Relaxed structures: Fd-3m TiW(100) [bcc (100)] on Pm-3m RuAl(100)

4 cells of TiW(100) on 9 of RuAl(100), with [01-1] along [010]; the film is strained by −0.4% and −0.4% in the plane and +0.5% along its normal. The learned potential PET-MAD placed the film on the substrate, for up to three pairs of terminations. DFT then relaxed up to 6 Å on each side of the interface, with the rest of the substrate held and the rest of the film rigid, and the same atoms of each slab alone.

The strained slab of Fd-3m TiW(100) [bcc (100)] alone (32 Ti and 32 W atoms), relaxed in r2SCAN+rVV10:
64
Lattice="8.9359 0 0 0 8.9359 0 0 0 25.6" pbc="T T F"
Ti 2.231 1.485 7.289
Ti 6.699 1.485 7.289
Ti 2.231 5.953 7.289
Ti 6.699 5.953 7.289
W 4.463 3.719 7.539
W 8.931 3.72 7.539
W 4.463 8.188 7.539
W 8.932 8.187 7.539
Ti 4.464 1.485 8.805
Ti 8.932 1.485 8.804
Ti 4.464 5.954 8.804
Ti 8.932 5.954 8.805
W 2.23 3.719 8.863
W 6.698 3.719 8.863
W 2.23 8.187 8.863
W 6.698 8.187 8.863
W 2.23 1.486 10.422
W 6.698 1.486 10.422
Ti 4.464 3.72 10.407
Ti 8.932 3.72 10.407
W 2.23 5.954 10.422
W 6.698 5.954 10.422
Ti 4.464 8.188 10.407
Ti 8.932 8.188 10.407
Ti 2.23 3.72 12.04
Ti 6.698 3.72 12.04
Ti 2.23 8.188 12.04
Ti 6.698 8.188 12.04
W 4.464 1.486 12.051
W 8.932 1.486 12.051
W 4.464 5.954 12.051
W 8.932 5.954 12.051
Ti 2.23 1.486 13.591
Ti 6.698 1.486 13.591
W 4.464 3.72 13.591
W 8.932 3.72 13.591
Ti 2.23 5.954 13.591
Ti 6.698 5.954 13.591
W 4.464 8.188 13.591
W 8.932 8.188 13.591
Ti 4.464 1.485 15.205
Ti 8.932 1.485 15.205
W 2.229 3.718 15.167
W 6.697 3.718 15.167
Ti 4.464 5.953 15.205
Ti 8.932 5.953 15.205
W 2.229 8.186 15.167
W 6.697 8.186 15.167
W 2.231 1.484 16.78
W 6.698 1.484 16.78
Ti 4.463 3.716 16.798
Ti 8.931 3.716 16.798
W 2.231 5.952 16.78
W 6.698 5.952 16.78
Ti 4.463 8.184 16.798
Ti 8.931 8.184 16.798
W 0.002 1.481 18.137
W 4.47 1.481 18.137
W 0.002 5.949 18.137
W 4.47 5.949 18.137
Ti 2.223 3.724 18.389
Ti 6.691 3.724 18.389
Ti 2.223 8.192 18.389
Ti 6.691 8.192 18.389
